Na4ZnP2 (R-3m)

This crystal was built from Na4ZnAs2 (R-3m; itself a constructed crystal) by replacing As by P.

The geometry is from HSE06 (VASP, 450 eV cutoff) under symmetry constraints. Single-point runs followed with PBEsol+U (VASP; U = 7.5 eV on Zn d). Values from r2SCAN (VASP) follow a separate relaxation.

Computing times, on virtual CPUs of a shared Intel Xeon server
Method | k-points | One run
HSE06 (VASP) | 3×3×3 | 8 min on 1 CPU
r2SCAN (VASP) | 6×6×6 | 5 min on 1 CPU
PBEsol+U (VASP) | 6×6×6 | 74 s on 1 CPU
mBJ (VASP) | 6×6×6 | 15 min on 1 CPU
HSE12 (VASP) | 3×3×3 | 1.9 min on 4 CPUs
One run is the wall time to compute the 7-atom cell from scratch, at fixed geometry with those k-points, plus any analysis of its bands, orbitals and charges, which differs between methods. Semilocal runs correct the energies, forces and stresses of HSE06 (VASP) for a coarse k-mesh, and a single run's time leaves them out.

The formation energy's elemental references include orthorhombic P. The HSE06 k-mesh is coarse, which can put its gap about 0.05 eV off.

data_Na4ZnP2
_symmetry_space_group_name_H-M 'R-3m'
_symmetry_Int_Tables_number 166
_cell_length_a 4.981
_cell_length_b 4.981
_cell_length_c 24.522
_cell_angle_alpha 90
_cell_angle_beta 90
_cell_angle_gamma 120
loop_
_atom_site_label
_atom_site_fract_x
_atom_site_fract_y
_atom_site_fract_z
Na1 0 0 0.2079
Na2 0 0 0.4004
Zn1 0 0 0
P1 0 0 0.09

Property | HSE06 | r2SCAN | PBEsol+U
Band gap (eV) | 1.60 | 1.39 | 0.80
Formation energy (eV/atom) | −0.435 | −0.514 | n/a
Volume per atom (Å³) | 25.09 | 24.65 | n/a
Harmonic-mean electron mass (m_e) | n/a | 0.236 | n/a
Harmonic-mean hole mass (m_e) | n/a | 0.91 | n/a

In HSE06 the gap is indirect; the conduction edge is mainly P s and Na s. mBJ in the program VASP disagrees on the band gap, giving 2.25 eV. SOGGA in the program VASP disagrees on the formation energy, giving −0.292 eV/atom.

At 0 K, the machine-learned potential PET-MAD-S 1.6+D3(BJ) finds no imaginary vibration in a supercell of 56 atoms.